Relaxed structures: Pa-3 MgTe2(100) on Fm-3m PbSe(100)

2 cells of MgTe2(100) on 5 of PbSe(100), with [01-1] along [01-3]; the film is strained by −2.5% and −2.5% in the plane and +1.9% along its normal. The learned potential PET-MAD placed the film on the substrate, for up to three pairs of terminations. DFT then relaxed up to 6 Å on each side of the interface, with the rest of the substrate held and the rest of the film rigid, and the same atoms of each slab alone.

The strained slab of Pa-3 MgTe2(100) alone (28 Mg and 56 Te atoms), relaxed in r2SCAN+rVV10:
84
Lattice="4.3452 8.6904 0 -8.6904 4.3452 0 0 0 38.4" pbc="T T F"
Te -5.876 4.114 7.497
Te 0.641 6.286 7.497
Te -3.225 7.035 7.495
Te 3.293 9.207 7.496
Mg -3.256 4.378 8.624
Mg -7.491 6.225 8.624
Mg 3.261 6.55 8.624
Mg -0.974 8.397 8.624
Te -0.408 4.315 9.128
Te -5.247 7.983 9.126
Te 1.27 10.155 9.126
Te -2.581 10.833 9.128
Te -4.252 4.722 11.261
Te -8.084 5.358 11.264
Te 2.266 6.895 11.261
Te -1.566 7.531 11.264
Mg 0.021 5.238 11.967
Mg -4.355 7.507 11.966
Mg 2.163 9.68 11.966
Mg -2.152 11.756 11.967
Te -2.248 3.717 12.848
Te -7.08 7.365 12.849
Te -0.563 9.538 12.849
Te -4.421 10.235 12.848
Te -5.994 4.111 14.785
Te 0.524 6.283 14.785
Te -3.335 6.976 14.787
Te 3.183 9.148 14.787
Mg -3.233 4.208 15.611
Mg -7.58 6.384 15.616
Mg -1.062 8.557 15.616
Mg -5.405 10.726 15.611
Te -0.469 4.314 16.434
Te -5.307 7.962 16.439
Te 1.211 10.134 16.439
Te -2.641 10.831 16.434
Te -4.221 4.701 18.372
Te -8.075 5.396 18.376
Te 2.297 6.874 18.372
Te -1.557 7.569 18.376
Mg 0.028 5.293 19.198
Mg -4.319 7.467 19.2
Mg 2.199 9.64 19.2
Mg -2.144 11.811 19.198
Te -2.248 3.717 20.025
Te -7.08 7.365 20.025
Te -0.563 9.538 20.025
Te -4.421 10.235 20.025
Te -5.994 4.111 21.962
Te 0.524 6.283 21.962
Te -3.335 6.976 21.964
Te 3.183 9.148 21.964
Mg -3.233 4.208 22.787
Mg -7.58 6.384 22.793
Mg -1.062 8.557 22.793
Mg -5.405 10.726 22.787
Te -0.469 4.314 23.61
Te -5.307 7.962 23.616
Te 1.211 10.134 23.616
Te -2.641 10.831 23.61
Te -4.221 4.701 25.549
Te 2.297 6.874 25.549
Te -8.075 5.396 25.552
Te -1.557 7.569 25.552
Mg 0.034 5.347 26.421
Mg -4.284 7.433 26.425
Mg 2.234 9.605 26.425
Mg -2.138 11.865 26.421
Te -2.212 3.699 27.129
Te -7.068 7.405 27.13
Te -0.55 9.578 27.13
Te -4.385 10.216 27.129
Te -6.061 4.094 29.244
Te 0.457 6.266 29.244
Te -3.39 6.955 29.251
Te 3.128 9.127 29.251
Mg 1.05 2.174 29.749
Mg -3.206 4.065 29.748
Mg -1.123 8.692 29.749
Mg -5.378 10.582 29.748
Te -0.577 4.277 30.872
Te -5.413 7.927 30.875
Te 1.104 10.1 30.875
Te -2.75 10.795 30.872
